Relaxed structures: F-43m CdSe(110) on Pnnm RuSb2(110)

2 cells of CdSe(110) on 2 of RuSb2(110), with [001] along [001]; the film is strained by +4.8% and +3.7% in the plane and −3.8% along its normal. The learned potential PET-MAD placed the film on the substrate, for up to three pairs of terminations. DFT then relaxed up to 6 Å on each side of the interface, with the rest of the substrate held and the rest of the film rigid, and the same atoms of each slab alone.

The interface (22 Cd, 20 Ru, 40 Sb and 22 Se atoms), relaxed in r2SCAN+rVV10:
104
Lattice="6.4025 0 0 0 8.9645 0 0 0 57.6" pbc="T T F"
Sb 0.001 3.891 6.728
Sb 3.202 3.891 6.728
Sb 1.603 8.887 7.672
Sb 4.805 8.887 7.672
Ru 1.6 2.451 8.357
Ru 4.802 2.451 8.357
Ru 0 6.933 8.444
Ru 3.202 6.933 8.444
Sb 1.604 4.994 9.254
Sb 4.805 4.994 9.254
Sb 0.002 1.89 10.419
Sb 3.203 1.89 10.419
Sb 0 8.002 10.816
Sb 3.202 8.002 10.816
Sb 1.601 4.89 12.085
Sb 4.802 4.89 12.085
Ru 0 2.922 12.87
Ru 3.201 2.922 12.87
Ru 1.601 7.405 12.87
Ru 4.802 7.405 12.87
Sb 1.601 0.955 13.655
Sb 4.802 0.955 13.655
Sb 0 6.853 14.916
Sb 3.201 6.853 14.916
Sb 0 3.994 15.276
Sb 3.201 3.994 15.276
Sb 1.601 0.928 16.537
Sb 4.802 0.928 16.537
Ru 1.601 3.442 17.322
Ru 4.802 3.442 17.322
Ru 0 7.925 17.322
Ru 3.201 7.925 17.322
Sb 1.601 5.957 18.107
Sb 4.802 5.957 18.107
Sb 0 2.891 19.368
Sb 3.201 2.891 19.368
Sb 0 0.032 19.728
Sb 3.201 0.032 19.728
Sb 1.601 5.93 20.989
Sb 4.802 5.93 20.989
Ru 0 3.962 21.774
Ru 3.201 3.962 21.774
Ru 1.601 8.445 21.774
Ru 4.802 8.445 21.774
Sb 1.601 1.994 22.559
Sb 4.802 1.994 22.559
Sb 3.193 7.844 23.825
Sb 6.399 7.877 23.83
Sb 0.026 5.012 24.195
Sb 3.216 4.991 24.216
Sb 1.641 1.891 25.383
Sb 4.738 1.905 25.412
Ru 6.37 0.024 26.184
Ru 1.631 4.43 26.225
Ru 3.177 8.857 26.189
Ru 4.831 4.477 26.262
Sb 4.841 6.983 26.95
Sb 1.55 6.943 27.125
Sb 0.025 2.895 27.771
Sb 3.219 3.599 28.151
Se 2.868 0.419 29.841
Cd 1.336 7.23 29.981
Se 2.581 4.86 30.424
Cd 1.292 2.394 30.483
Cd 4.327 0.324 32.016
Se 5.981 7.151 32.006
Cd 4.568 4.9 32.19
Se 5.855 2.564 32.291
Se 2.747 0.382 34.178
Cd 1.301 2.646 34.249
Se 2.755 4.91 34.199
Cd 1.207 7.135 34.154
Cd 4.437 0.408 36.26
Se 5.955 2.649 36.259
Cd 4.437 4.89 36.26
Se 5.955 7.132 36.259
Se 2.754 0.408 38.337
Cd 1.235 2.649 38.337
Se 2.754 4.89 38.337
Cd 1.235 7.131 38.337
Cd 4.437 0.408 40.416
Se 5.955 2.649 40.415
Cd 4.437 4.89 40.416
Se 5.955 7.132 40.415
Se 2.754 0.408 42.493
Cd 1.235 2.649 42.493
Se 2.754 4.89 42.493
Cd 1.235 7.131 42.493
Cd 4.437 0.408 44.572
Se 5.955 2.649 44.571
Cd 4.437 4.89 44.572
Se 5.955 7.132 44.571
Cd 1.271 2.66 46.597
Cd 1.271 7.143 46.597
Se 2.79 0.42 46.675
Se 2.79 4.902 46.675
Se 5.989 2.671 48.706
Se 5.989 7.153 48.706
Cd 4.481 0.43 48.82
Cd 4.481 4.912 48.82
Cd 1.72 2.675 50.234
Cd 1.72 7.157 50.234
Se 2.887 0.433 50.912
Se 2.887 4.915 50.912

The strained slab of F-43m CdSe(110) alone (22 Cd and 22 Se atoms), relaxed in r2SCAN+rVV10:
44
Lattice="6.4025 0 0 0 8.9645 0 0 0 34.56" pbc="T T F"
Se 2.878 0.432 6.787
Se 2.879 4.913 6.786
Cd 1.715 2.674 7.462
Cd 1.714 7.156 7.463
Cd 4.475 0.428 8.876
Cd 4.476 4.911 8.876
Se 5.98 2.669 8.989
Se 5.981 7.152 8.989
Se 2.785 0.417 11.017
Se 2.786 4.899 11.017
Cd 1.266 2.658 11.095
Cd 1.266 7.139 11.095
Cd 4.431 0.404 13.121
Se 5.949 2.646 13.12
Cd 4.431 4.886 13.121
Se 5.949 7.128 13.12
Se 2.748 0.405 15.198
Cd 1.23 2.645 15.199
Se 2.748 4.887 15.198
Cd 1.23 7.128 15.199
Cd 4.431 0.404 17.277
Se 5.949 2.646 17.276
Cd 4.431 4.886 17.277
Se 5.949 7.128 17.276
Se 2.748 0.405 19.354
Cd 1.23 2.645 19.355
Se 2.748 4.887 19.354
Cd 1.23 7.128 19.355
Cd 4.431 0.404 21.433
Se 5.949 2.646 21.432
Cd 4.431 4.886 21.433
Se 5.949 7.128 21.432
Se 2.785 0.416 23.536
Cd 1.265 2.657 23.458
Se 2.785 4.898 23.536
Cd 1.265 7.139 23.458
Se 5.983 2.667 25.567
Se 5.983 7.149 25.567
Cd 4.475 0.426 25.681
Cd 4.475 4.909 25.681
Cd 1.714 2.672 27.095
Cd 1.714 7.154 27.095
Se 2.881 0.429 27.774
Se 2.881 4.912 27.774
